Relaxed crystal structures

Be4Te3S (I-42m), relaxed in r2SCAN+rVV10:
{"group": "I-42m", "cell": {"a": 5.449, "c": 10.852}, "sites": [["Be", "8i", 0.2253, 0.2253, 0.1162], ["S", "2a", 0, 0, 0], ["Te", "2b", 0, 0, 0.5], ["Te", "4d", 0, 0.5, 0.25]]}

MgBe4Te4S (R3m), relaxed in r2SCAN+rVV10:
{"group": "R3m", "cell": {"a": 3.994, "c": 48.876}, "sites": [["Mg", "3a", 0, 0, 0], ["Te", "3a", 0, 0, 0.0572], ["Be", "3a", 0, 0, 0.4074], ["Te", "3a", 0, 0, 0.4573], ["Be", "3a", 0, 0, 0.8072], ["Te", "3a", 0, 0, 0.8571], ["Be", "3a", 0, 0, 0.207], ["Te", "3a", 0, 0, 0.2569], ["Be", "3a", 0, 0, 0.6077], ["S", "3a", 0, 0, 0.6505]]}

MgBe4Te4S (P3m1), relaxed in r2SCAN+rVV10:
{"group": "P3m1", "cell": {"a": 3.994, "c": 16.302}, "sites": [["Mg", "1a", 0, 0, 0], ["Te", "1a", 0, 0, 0.172], ["Be", "1b", "1/3", "2/3", 0.2224], ["Te", "1b", "1/3", "2/3", 0.3721], ["Be", "1c", "2/3", "1/3", 0.4217], ["Te", "1c", "2/3", "1/3", 0.5715], ["Be", "1a", 0, 0, 0.621], ["Te", "1a", 0, 0, 0.7706], ["Be", "1b", "1/3", "2/3", 0.8237], ["S", "1b", "1/3", "2/3", 0.9522]]}

W3TeSe4S (Cm), relaxed in r2SCAN+rVV10:
{"group": "Cm", "cell": {"a": 5.74, "b": 9.933, "c": 6.94, "beta": 104.67}, "sites": [["W", "2a", 0.3333, 0, 0], ["W", "4b", 0.3357, 0.3339, 0.0009], ["Te", "2a", 0.0891, 0, 0.2878], ["S", "2a", 0.9336, 0, 0.7815], ["Se", "4b", 0.077, 0.3336, 0.2464], ["Se", "4b", 0.926, 0.3328, 0.7519]]}

Be5Te4S (I-4), relaxed in r2SCAN+rVV10:
{"group": "I-4", "cell": {"a": 8.664, "c": 5.478}, "sites": [["S", "2a", 0, 0, 0], ["Be", "2c", 0, 0.5, 0.25], ["Be", "8g", 0.1821, 0.0907, 0.2222], ["Te", "8g", 0.3986, 0.2056, 0.0003]]}

Be5Te4S (I-4), relaxed in r2SCAN:
{"group": "I-4", "cell": {"a": 8.693, "c": 5.496}, "sites": [["S", "2a", 0, 0, 0], ["Be", "2c", 0, 0.5, 0.25], ["Be", "8g", 0.1822, 0.0909, 0.2224], ["Te", "8g", 0.3986, 0.2055, 0.0002]]}

W4Te2Se3S3 (R3m), relaxed in r2SCAN+rVV10:
{"group": "R3m", "cell": {"a": 6.608, "c": 20.097}, "sites": [["W", "3a", 0, 0, 0.6667], ["W", "9b", 0.1718, 0.8282, -0.001], ["Te", "3a", 0, 0, 0.0916], ["Te", "3a", 0, 0, 0.9065], ["Se", "9b", 0.4999, 0.5001, 0.0833], ["S", "9b", 0.5014, 0.4986, 0.9242]]}

Be5Te4S (C2), relaxed in r2SCAN+rVV10:
{"group": "C2", "cell": {"a": 12.26, "b": 5.477, "c": 12.261, "beta": 90.03}, "sites": [["Be", "2a", 0, 0.95, 0], ["Be", "2b", 0, 0.4764, 0.5], ["Be", "4c", 0.3134, 0.0181, 0.103], ["Be", "4c", 0.5855, 0.0139, 0.1902], ["Be", "4c", 0.9032, 0.9648, 0.2801], ["Be", "4c", 0.1995, -0.0128, 0.3993], ["S", "4c", 0.951, 0.74, 0.1431], ["Te", "4c", 0.6472, 0.7406, 0.0469], ["Te", "4c", 0.2495, 0.7394, 0.2442], ["Te", "4c", 0.5473, 0.738, 0.3416], ["Te", "4c", 0.8522, 0.7384, 0.4451]]}

Be5Te4S (P21), relaxed in r2SCAN+rVV10:
{"group": "P2_1", "cell": {"a": 6.686, "b": 6.378, "c": 10.216, "beta": 109.18}, "sites": [["S", "2a", 0.2706, 0.375, 0.2008], ["Te", "2a", 0.469, 0.3735, 0.5979], ["Te", "2a", 0.6686, 0.3741, -0.0012], ["Te", "2a", 0.8661, 0.3722, 0.3936], ["Te", "2a", 0.0599, 0.3728, 0.809], ["Be", "2a", 0.2732, 0.0384, 0.2016], ["Be", "2a", 0.4892, 0.9901, 0.6204], ["Be", "2a", 0.6685, 0.9894, 0.9779], ["Be", "2a", 0.8698, -0.0061, 0.396], ["Be", "2a", 0.031, 0.9886, 0.8028]]}

Be5Te4S (Cc), relaxed in r2SCAN+rVV10:
{"group": "Cc", "cell": {"a": 19.298, "b": 6.683, "c": 10.012, "beta": 140.37}, "sites": [["S", "4a", 0, 0.3309, 0], ["Te", "4a", 0.1992, 0.3379, 0.0027], ["Te", "4a", 0.4057, 0.3288, 0.0103], ["Te", "4a", 0.5959, 0.3291, -0.0075], ["Te", "4a", 0.8009, 0.338, -0.0028], ["Be", "4a", 0.0484, 0.6314, 0.1176], ["Be", "4a", 0.1348, 0.1758, 0.1124], ["Be", "4a", 0.955, 0.1802, 0.1126], ["Be", "4a", 0.8627, 0.3294, 0.6598], ["Be", "4a", 0.2543, 0.6739, 0.1344]]}
